Relaxed structures: Fm-3m LiCl(100) on I-42d CuGaS2(101)

7 cells of LiCl(100) on 3 of CuGaS2(101), with [001] along [010]; the film is strained by +4.4% and −1.1% in the plane and −0.8% along its normal. The learned potential PET-MAD placed the film on the substrate, for up to three pairs of terminations. DFT then relaxed up to 6 Å on each side of the interface, with the rest of the substrate held and the rest of the film rigid, and the same atoms of each slab alone.

The interface (56 Cl, 30 Cu, 30 Ga, 56 Li and 60 S atoms), relaxed in r2SCAN+rVV10:
232
Lattice="5.3055 0 0 -2.6528 17.5959 0 0 0 57.6" pbc="T T F"
S 3.98 5.031 7.272
S 1.327 10.896 7.272
S -1.326 16.762 7.272
S 1.266 2.735 8.259
S 3.919 8.601 8.259
S 1.266 14.466 8.259
Ga 2.272 0.771 8.398
Ga -0.381 6.636 8.398
Ga 2.272 12.501 8.398
Ga 2.645 4.394 8.952
Ga -0.008 10.259 8.952
Ga 2.645 16.124 8.952
S 4.054 0.371 9.68
S 1.401 6.236 9.68
S -1.252 12.102 9.68
Cu 0.099 2.175 10.14
Cu 2.752 8.04 10.14
Cu 0.099 13.906 10.14
S 3.967 3.873 10.782
S 1.314 9.738 10.782
S -1.339 15.604 10.782
Cu -0.033 5.646 11.363
Cu 2.62 11.511 11.363
Cu -0.033 17.377 11.363
S 1.327 1.569 11.975
S 3.98 7.435 11.975
S 1.327 13.3 11.975
Ga 2.653 3.332 12.564
Ga 0 9.197 12.564
Ga 2.653 15.063 12.564
S 1.324 5.098 13.155
S -1.329 10.964 13.155
S 1.324 16.829 13.155
Ga 0 0.999 13.747
Ga 2.653 6.865 13.747
Ga 0 12.73 13.747
S 3.979 2.767 14.341
S 1.326 8.632 14.341
S -1.326 14.497 14.341
Cu 0 4.532 14.93
Cu 2.653 10.397 14.93
Cu 0 16.262 14.93
S 1.329 0.433 15.522
S 3.982 6.298 15.522
S 1.329 12.164 15.522
Cu 2.653 2.199 16.113
Cu 0 8.065 16.113
Cu 2.653 13.93 16.113
S 1.326 3.964 16.702
S -1.326 9.83 16.702
S 1.326 15.695 16.702
Ga 2.653 5.732 17.296
Ga 0 11.597 17.296
Ga 2.653 17.462 17.296
S 3.977 1.633 17.887
S 1.324 7.498 17.887
S -1.329 13.363 17.887
Ga 0 3.399 18.479
Ga 2.653 9.264 18.479
Ga 0 15.13 18.479
S 3.979 5.166 19.073
S 1.326 11.032 19.073
S -1.326 16.897 19.073
Cu 2.653 1.066 19.662
Cu 0 6.931 19.662
Cu 2.653 12.797 19.662
S 1.329 2.832 20.253
S 3.982 8.698 20.253
S 1.329 14.563 20.253
Cu 2.653 4.599 20.845
Cu 0 10.464 20.845
Cu 2.653 16.329 20.845
S 3.979 0.499 21.434
S 1.326 6.364 21.434
S -1.326 12.229 21.434
Ga 0 2.266 22.028
Ga 2.653 8.131 22.028
Ga 0 13.997 22.028
S 3.977 4.032 22.619
S 1.324 9.898 22.619
S -1.329 15.763 22.619
Ga 0 5.798 23.211
Ga 2.653 11.664 23.211
Ga 0 17.529 23.211
S 1.326 1.701 23.804
S 3.979 7.566 23.804
S 1.326 13.431 23.804
Cu 2.653 3.466 24.394
Cu 0 9.331 24.394
Cu 2.653 15.196 24.394
S 1.332 5.236 24.986
S -1.323 11.092 24.988
S 1.341 16.968 24.968
Cu -0.003 1.137 25.574
Cu 2.655 7.002 25.586
Cu 0.012 12.849 25.581
S -1.308 14.629 26.125
S 3.987 2.905 26.163
S 1.327 8.771 26.164
Ga 0.025 16.359 26.741
Ga 0.003 4.666 26.759
Ga 2.655 10.523 26.773
S 1.378 0.573 27.295
S 4.009 6.459 27.339
S 1.372 12.319 27.33
Ga 2.722 2.303 27.992
Ga 0.061 8.231 27.996
Ga 2.771 14.049 27.973
S 1.421 4.156 28.532
S 1.398 15.848 28.497
S -1.297 10.004 28.57
Cu 5.049 0.274 28.72
Cu 2.385 6.245 28.809
Cu -0.265 12.02 28.76
Cu -0.033 2.931 29.49
S -1.512 13.472 29.848
S 3.693 1.584 29.889
S 0.987 7.561 29.905
Cu 2.749 8.807 29.872
Cu 0.026 14.989 29.973
Cl 0.559 15.886 32.179
Cl 3.359 8.538 32.351
Li 3.238 1.073 32.495
Li 0.61 8.437 32.464
Cl 0.638 11.035 32.506
Cl 0.66 0.93 32.559
Cl 3.261 3.54 32.711
Cl 0.624 5.91 32.743
Li 3.317 11.102 32.71
Li -1.955 15.981 32.702
Li 0.665 3.47 32.828
Li 3.338 5.967 32.79
Li 0.695 13.457 32.792
Cl 3.216 13.532 32.931
Li 0.628 0.947 35.085
Cl 3.287 0.894 35.085
Cl 0.64 8.511 35.103
Li 0.638 10.979 35.075
Cl 0.625 3.432 35.228
Li 3.281 3.454 35.158
Li 0.64 5.998 35.163
Cl 3.284 6.032 35.204
Li 3.293 8.504 35.193
Cl 3.285 10.952 35.17
Cl 0.602 13.545 35.22
Cl -2.033 16.071 35.169
Li -2.018 13.515 35.26
Li 0.629 16.04 35.25
Cl 0.628 0.951 37.696
Li 3.281 0.951 37.696
Li 0.628 3.465 37.696
Cl 3.281 3.465 37.696
Cl 0.628 5.979 37.696
Li 3.281 5.979 37.696
Li 0.628 8.492 37.696
Cl 3.281 8.492 37.696
Cl 0.628 11.006 37.696
Li 3.281 11.006 37.696
Cl -2.025 13.52 37.696
Li 0.628 13.52 37.696
Li -2.025 16.034 37.696
Cl 0.628 16.034 37.696
Li 0.628 0.951 40.218
Cl 3.281 0.951 40.218
Cl 0.628 3.465 40.218
Li 3.281 3.465 40.218
Li 0.628 5.979 40.218
Cl 3.281 5.979 40.218
Cl 0.628 8.492 40.218
Li 3.281 8.492 40.218
Li 0.628 11.006 40.218
Cl 3.281 11.006 40.218
Li -2.025 13.52 40.218
Cl 0.628 13.52 40.218
Cl -2.025 16.034 40.218
Li 0.628 16.034 40.218
Cl 0.628 0.951 42.74
Li 3.281 0.951 42.74
Li 0.628 3.465 42.74
Cl 3.281 3.465 42.74
Cl 0.628 5.979 42.74
Li 3.281 5.979 42.74
Li 0.628 8.492 42.74
Cl 3.281 8.492 42.74
Cl 0.628 11.006 42.74
Li 3.281 11.006 42.74
Cl -2.025 13.52 42.74
Li 0.628 13.52 42.74
Li -2.025 16.034 42.74
Cl 0.628 16.034 42.74
Li 0.628 0.951 45.262
Cl 3.281 0.951 45.262
Cl 0.628 3.465 45.262
Li 3.281 3.465 45.262
Li 0.628 5.979 45.262
Cl 3.281 5.979 45.262
Cl 0.628 8.492 45.262
Li 3.281 8.492 45.262
Li 0.628 11.006 45.262
Cl 3.281 11.006 45.262
Li -2.025 13.52 45.262
Cl 0.628 13.52 45.262
Cl -2.025 16.034 45.262
Li 0.628 16.034 45.262
Cl 0.626 0.95 47.758
Li 3.297 0.957 47.823
Li 0.644 3.47 47.823
Cl 3.279 3.464 47.758
Cl 0.626 5.978 47.758
Li 3.297 5.984 47.823
Li 0.644 8.498 47.823
Cl 3.279 8.491 47.758
Cl 0.626 11.005 47.758
Li 3.297 11.011 47.823
Cl -2.026 13.519 47.758
Li 0.644 13.525 47.823
Li -2.009 16.039 47.823
Cl 0.626 16.032 47.758
Li 0.633 0.954 50.172
Li 3.285 3.468 50.172
Li 0.633 5.982 50.172
Li 3.285 8.496 50.172
Li 0.633 11.009 50.172
Li -2.02 13.523 50.172
Li 0.633 16.037 50.172
Cl 3.285 0.951 50.346
Cl 0.632 3.464 50.346
Cl 3.285 5.978 50.346
Cl 0.632 8.492 50.346
Cl 3.285 11.006 50.346
Cl 0.632 13.519 50.346
Cl -2.021 16.033 50.346

The strained slab of Fm-3m LiCl(100) alone (56 Cl and 56 Li atoms), relaxed in r2SCAN+rVV10:
112
Lattice="5.3055 0 0 -2.6528 17.5959 0 0 0 32" pbc="T T F"
Cl 0.62 0.962 7.138
Cl 3.281 3.477 7.138
Cl 0.627 5.988 7.137
Cl 3.276 8.503 7.136
Cl 0.618 11.016 7.136
Cl -2.019 13.527 7.135
Cl 0.632 16.041 7.136
Li 3.319 0.962 7.321
Li 0.616 3.478 7.318
Li 3.283 5.984 7.319
Li 0.633 8.505 7.317
Li 3.317 11.012 7.318
Li 0.595 13.528 7.318
Li -2.05 16.036 7.318
Li 0.656 0.963 9.644
Li 3.286 3.476 9.649
Li 0.627 5.991 9.646
Li 3.258 8.505 9.645
Li 0.625 11.017 9.646
Li -2.036 13.53 9.645
Li 0.621 16.047 9.645
Cl 3.272 0.962 9.721
Cl 0.625 3.477 9.72
Cl 3.28 5.991 9.72
Cl 0.631 8.504 9.719
Cl 3.28 11.017 9.719
Cl 0.629 13.529 9.719
Cl -2.026 16.043 9.72
Cl 0.625 0.962 12.215
Li 3.278 0.962 12.215
Li 0.625 3.476 12.215
Cl 3.278 3.476 12.215
Cl 0.625 5.99 12.215
Li 3.278 5.99 12.215
Li 0.625 8.503 12.215
Cl 3.278 8.503 12.215
Cl 0.625 11.017 12.215
Li 3.278 11.017 12.215
Cl -2.028 13.531 12.215
Li 0.625 13.531 12.215
Li -2.028 16.045 12.215
Cl 0.625 16.045 12.215
Li 0.625 0.962 14.737
Cl 3.278 0.962 14.737
Cl 0.625 3.476 14.737
Li 3.278 3.476 14.737
Li 0.625 5.99 14.737
Cl 3.278 5.99 14.737
Cl 0.625 8.503 14.737
Li 3.278 8.503 14.737
Li 0.625 11.017 14.737
Cl 3.278 11.017 14.737
Li -2.028 13.531 14.737
Cl 0.625 13.531 14.737
Cl -2.028 16.045 14.737
Li 0.625 16.045 14.737
Cl 0.625 0.962 17.259
Li 3.278 0.962 17.259
Li 0.625 3.476 17.259
Cl 3.278 3.476 17.259
Cl 0.625 5.99 17.259
Li 3.278 5.99 17.259
Li 0.625 8.503 17.259
Cl 3.278 8.503 17.259
Cl 0.625 11.017 17.259
Li 3.278 11.017 17.259
Cl -2.028 13.531 17.259
Li 0.625 13.531 17.259
Li -2.028 16.045 17.259
Cl 0.625 16.045 17.259
Li 0.625 0.962 19.781
Cl 3.278 0.962 19.781
Cl 0.625 3.476 19.781
Li 3.278 3.476 19.781
Li 0.625 5.99 19.781
Cl 3.278 5.99 19.781
Cl 0.625 8.503 19.781
Li 3.278 8.503 19.781
Li 0.625 11.017 19.781
Cl 3.278 11.017 19.781
Li -2.028 13.531 19.781
Cl 0.625 13.531 19.781
Cl -2.028 16.045 19.781
Li 0.625 16.045 19.781
Cl 0.623 0.961 22.277
Li 3.294 0.968 22.341
Li 0.641 3.481 22.341
Cl 3.276 3.475 22.277
Cl 0.623 5.989 22.277
Li 3.294 5.995 22.341
Li 0.641 8.509 22.341
Cl 3.276 8.502 22.277
Cl 0.623 11.016 22.277
Li 3.294 11.023 22.341
Cl -2.029 13.53 22.277
Li 0.641 13.536 22.341
Li -2.011 16.05 22.341
Cl 0.623 16.043 22.277
Li 0.63 0.966 24.69
Li 3.282 3.479 24.69
Li 0.63 5.993 24.69
Li 3.282 8.507 24.69
Li 0.63 11.02 24.69
Li -2.023 13.534 24.69
Li 0.63 16.048 24.69
Cl 3.282 0.962 24.865
Cl 0.629 3.476 24.865
Cl 3.282 5.989 24.865
Cl 0.629 8.503 24.865
Cl 3.282 11.017 24.865
Cl 0.629 13.53 24.865
Cl -2.024 16.044 24.865

The interface (56 Cl, 30 Cu, 30 Ga, 56 Li and 60 S atoms), relaxed in r2SCAN+rVV10:
232
Lattice="5.3055 0 0 -2.6528 17.5959 0 0 0 57.6" pbc="T T F"
S 3.659 1.563 7.236
S 1.006 7.428 7.236
S -1.647 13.293 7.236
Cu 5.232 0.267 7.79
Cu 2.58 6.132 7.79
Cu -0.073 11.998 7.79
Cu -0.305 2.854 8.442
Cu 2.348 8.719 8.442
Cu -0.305 14.585 8.442
S 4.074 4.95 8.742
S 1.422 10.816 8.742
S -1.231 16.681 8.742
Ga 2.738 0.956 9.193
Ga 0.085 6.821 9.193
Ga 2.738 12.686 9.193
S 1.361 2.685 9.899
S 4.013 8.55 9.899
S 1.361 14.416 9.899
Ga 2.645 4.486 10.488
Ga -0.008 10.351 10.488
Ga 2.645 16.216 10.488
S 3.971 0.38 11.073
S 1.318 6.245 11.073
S -1.335 12.111 11.073
Cu 0.001 2.138 11.65
Cu 2.654 8.004 11.65
Cu 0.001 13.869 11.65
S 3.982 3.899 12.249
S 1.329 9.764 12.249
S -1.324 15.629 12.249
Cu 0 5.665 12.841
Cu 2.653 11.53 12.841
Cu 0 17.395 12.841
S 1.326 1.565 13.43
S 3.979 7.43 13.43
S 1.326 13.295 13.43
Ga 2.653 3.332 14.024
Ga 0 9.197 14.024
Ga 2.653 15.063 14.024
S 1.324 5.098 14.615
S -1.329 10.964 14.615
S 1.324 16.829 14.615
Ga 0 0.999 15.207
Ga 2.653 6.865 15.207
Ga 0 12.73 15.207
S 3.979 2.767 15.8
S 1.326 8.632 15.8
S -1.326 14.497 15.8
Cu 0 4.532 16.39
Cu 2.653 10.397 16.39
Cu 0 16.262 16.39
S 1.329 0.433 16.981
S 3.982 6.298 16.981
S 1.329 12.164 16.981
Cu 2.653 2.199 17.573
Cu 0 8.065 17.573
Cu 2.653 13.93 17.573
S 1.326 3.964 18.162
S -1.326 9.83 18.162
S 1.326 15.695 18.162
Ga 2.653 5.732 18.756
Ga 0 11.597 18.756
Ga 2.653 17.462 18.756
S 3.977 1.633 19.347
S 1.324 7.498 19.347
S -1.329 13.363 19.347
Ga 0 3.399 19.939
Ga 2.653 9.264 19.939
Ga 0 15.13 19.939
S 3.979 5.166 20.532
S 1.326 11.032 20.532
S -1.326 16.897 20.532
Cu 2.653 1.066 21.121
Cu 0 6.931 21.121
Cu 2.653 12.797 21.121
S 1.329 2.832 21.713
S 3.982 8.698 21.713
S 1.329 14.563 21.713
Cu 2.653 4.599 22.304
Cu 0 10.464 22.304
Cu 2.653 16.329 22.304
S 3.979 0.499 22.894
S 1.326 6.364 22.894
S -1.326 12.229 22.894
Ga 0 2.266 23.487
Ga 2.653 8.131 23.487
Ga 0 13.997 23.487
S 3.977 4.032 24.079
S 1.324 9.898 24.079
S -1.329 15.763 24.079
Ga 0.013 5.787 24.668
Ga 2.649 11.672 24.667
Ga 0.007 17.528 24.665
S 1.338 1.699 25.255
S 3.986 7.554 25.269
S 1.313 13.417 25.28
Cu 2.648 15.187 25.848
Cu 2.655 3.466 25.854
Cu -0.016 9.344 25.88
S 1.354 5.253 26.441
S 1.338 16.964 26.416
S -1.372 11.101 26.474
Cu 0.088 1.059 27.061
Cu 2.753 6.961 27.124
Cu 0.004 12.832 27.07
S 4.07 2.866 27.544
S 1.395 8.763 27.585
S -1.291 14.634 27.594
Ga 0.044 4.646 28.215
Ga 0.018 16.44 28.215
Ga 2.573 10.655 28.285
Ga -0.402 8.318 28.815
S 1.335 0.541 28.893
S 1.233 12.352 28.939
S 3.967 6.33 28.966
Ga 2.605 2.359 29.169
Ga 2.553 14.184 29.248
S 1.394 4.068 29.9
S -1.329 9.981 29.918
S 1.388 15.954 29.908
Cl -1.699 13.352 31.216
Cl 3.609 2.091 31.391
Li 0.771 12.609 31.642
Li 0.688 2.513 31.821
Li 0.93 17.157 32.24
Li 3.354 9.773 32.442
Cl 0.933 10.172 32.542
Cl -1.737 17.541 32.602
Cl 3.444 7.436 32.686
Li 3.457 5.086 32.778
Li -1.797 15.183 32.824
Cl 0.7 4.963 32.874
Li 0.821 7.428 32.871
Cl 0.893 14.806 32.916
Li 0.847 10.103 35.075
Cl 3.516 10.067 35.069
Li -1.777 17.585 35.076
Cl 0.822 2.428 35.249
Cl 3.435 4.888 35.214
Cl 0.826 7.544 35.248
Li 3.48 7.525 35.205
Cl -1.787 14.965 35.239
Cl 0.859 17.564 35.161
Li 0.819 4.872 35.251
Cl 0.854 12.476 35.337
Li 0.847 14.967 35.264
Li 3.516 2.364 35.4
Li -1.837 12.507 35.415
Li 0.839 2.445 37.762
Cl 3.492 2.445 37.762
Cl 0.839 4.958 37.762
Li 3.492 4.958 37.762
Li 0.839 7.472 37.762
Cl 3.492 7.472 37.762
Cl 0.839 9.986 37.762
Li 3.492 9.986 37.762
Cl -1.814 12.499 37.762
Li 0.839 12.499 37.762
Li -1.814 15.013 37.762
Cl 0.839 15.013 37.762
Cl -1.814 17.527 37.762
Li 0.839 17.527 37.762
Cl 0.839 2.445 40.284
Li 3.492 2.445 40.284
Li 0.839 4.958 40.284
Cl 3.492 4.958 40.284
Cl 0.839 7.472 40.284
Li 3.492 7.472 40.284
Li 0.839 9.986 40.284
Cl 3.492 9.986 40.284
Li -1.814 12.499 40.284
Cl 0.839 12.499 40.284
Cl -1.814 15.013 40.284
Li 0.839 15.013 40.284
Li -1.814 17.527 40.284
Cl 0.839 17.527 40.284
Li 0.839 2.445 42.807
Cl 3.492 2.445 42.807
Cl 0.839 4.958 42.807
Li 3.492 4.958 42.807
Li 0.839 7.472 42.807
Cl 3.492 7.472 42.807
Cl 0.839 9.986 42.807
Li 3.492 9.986 42.807
Cl -1.814 12.499 42.807
Li 0.839 12.499 42.807
Li -1.814 15.013 42.807
Cl 0.839 15.013 42.807
Cl -1.814 17.527 42.807
Li 0.839 17.527 42.807
Cl 0.839 2.445 45.329
Li 3.492 2.445 45.329
Li 0.839 4.958 45.329
Cl 3.492 4.958 45.329
Cl 0.839 7.472 45.329
Li 3.492 7.472 45.329
Li 0.839 9.986 45.329
Cl 3.492 9.986 45.329
Li -1.814 12.499 45.329
Cl 0.839 12.499 45.329
Cl -1.814 15.013 45.329
Li 0.839 15.013 45.329
Li -1.814 17.527 45.329
Cl 0.839 17.527 45.329
Cl 3.49 2.443 47.824
Cl 0.837 4.957 47.824
Cl 3.49 7.471 47.824
Cl 0.837 9.985 47.824
Cl -1.815 12.498 47.824
Cl 0.837 15.012 47.824
Cl -1.816 17.526 47.824
Li 0.855 2.45 47.889
Li 3.508 4.964 47.889
Li 0.855 7.477 47.889
Li 3.508 9.991 47.889
Li 0.855 12.505 47.889
Li -1.798 15.019 47.889
Li 0.855 17.532 47.889
Li 3.496 2.448 50.238
Li 0.844 4.962 50.238
Li 3.496 7.475 50.238
Li 0.844 9.989 50.238
Li -1.809 12.503 50.238
Li 0.844 15.017 50.238
Li -1.809 17.53 50.238
Cl 0.843 2.444 50.412
Cl 3.496 4.958 50.412
Cl 0.843 7.472 50.412
Cl 3.496 9.985 50.412
Cl 0.843 12.499 50.412
Cl -1.81 15.013 50.412
Cl 0.843 17.526 50.412
